Relaxed crystal structures

AgMnSnS4 (Imma), relaxed in r2SCAN:
{"group": "Imma", "cell": {"a": 7.395, "b": 7.15, "c": 11.109}, "sites": [["Ag", "4e", 0, 0.25, 0.3971], ["Mn", "4a", 0, 0, 0], ["Sn", "4d", 0.25, 0.25, 0.75], ["S", "8h", 0, -0.0059, 0.2415], ["S", "8i", 0.2834, 0.25, 0.5147]]}

AgCrSbS4 (Imma), relaxed in r2SCAN:
{"group": "Imma", "cell": {"a": 7.597, "b": 7.277, "c": 10.58}, "sites": [["Ag", "4e", 0, 0.25, 0.3948], ["Cr", "4a", 0, 0, 0], ["Sb", "4d", 0.25, 0.25, 0.75], ["S", "8h", 0, -0.0006, 0.227], ["S", "8i", 0.2881, 0.25, 0.5048]]}
